Relaxed crystal structures

Sc4O4TeS2 (Amm2), relaxed in r2SCAN:
{"group": "Amm2", "cell": {"a": 8.026, "b": 3.59, "c": 11.698}, "sites": [["Sc", "2a", 0, 0, 0.0104], ["Sc", "2b", 0.5, 0, 0], ["Sc", "4c", 0.2499, 0, 0.6631], ["O", "2a", 0, 0, 0.5914], ["O", "2b", 0.5, 0, 0.5955], ["O", "4c", 0.2515, 0, 0.0678], ["Te", "2a", 0, 0, 0.3133], ["S", "4c", 0.3656, 0, 0.3297]]}

La4O4TeS2 (Amm2), relaxed in r2SCAN:
{"group": "Amm2", "cell": {"a": 8.65, "b": 4.118, "c": 13.244}, "sites": [["La", "2a", 0, 0, 0.0037], ["La", "2b", 0.5, 0, 0], ["La", "4c", 0.2472, 0, 0.6764], ["O", "2a", 0, 0, 0.587], ["O", "2b", 0.5, 0, 0.5986], ["O", "4c", 0.251, 0, 0.0795], ["Te", "2a", 0, 0, 0.3069], ["S", "4c", 0.3743, 0, 0.3404]]}

Sc4O4SeS2 (Amm2), relaxed in r2SCAN:
{"group": "Amm2", "cell": {"a": 7.894, "b": 3.539, "c": 11.451}, "sites": [["Sc", "2a", 0, 0, 0], ["Sc", "2b", 0.5, 0, 0.0047], ["Sc", "4c", 0.2424, 0, 0.6684], ["O", "2a", 0, 0, 0.5889], ["O", "2b", 0.5, 0, 0.6037], ["O", "4c", 0.2478, 0, 0.0698], ["Se", "2a", 0, 0, 0.3129], ["S", "4c", 0.3648, 0, 0.3351]]}

Sc4O4SeS2 (Pc), relaxed in r2SCAN:
{"group": "Pc", "cell": {"a": 6.02, "b": 7.918, "c": 7.048, "beta": 106.97}, "sites": [["Sc", "2a", 0, -0.0006, 0], ["Sc", "2a", 0.0067, 0.5012, 0.0019], ["Sc", "2a", 0.3332, 0.2441, 0.331], ["Sc", "2a", 0.3332, 0.7549, 0.3356], ["O", "2a", 0.1808, -0.0029, 0.2952], ["O", "2a", 0.2033, 0.5022, 0.3008], ["O", "2a", 0.1357, 0.2497, 0.0365], ["O", "2a", 0.1393, 0.7525, 0.0321], ["Se", "2a", 0.633, 0.0442, 0.1582], ["S", "2a", 0.667, 0.4, 0.1665], ["S", "2a", 0.6695, 0.6727, 0.167]]}
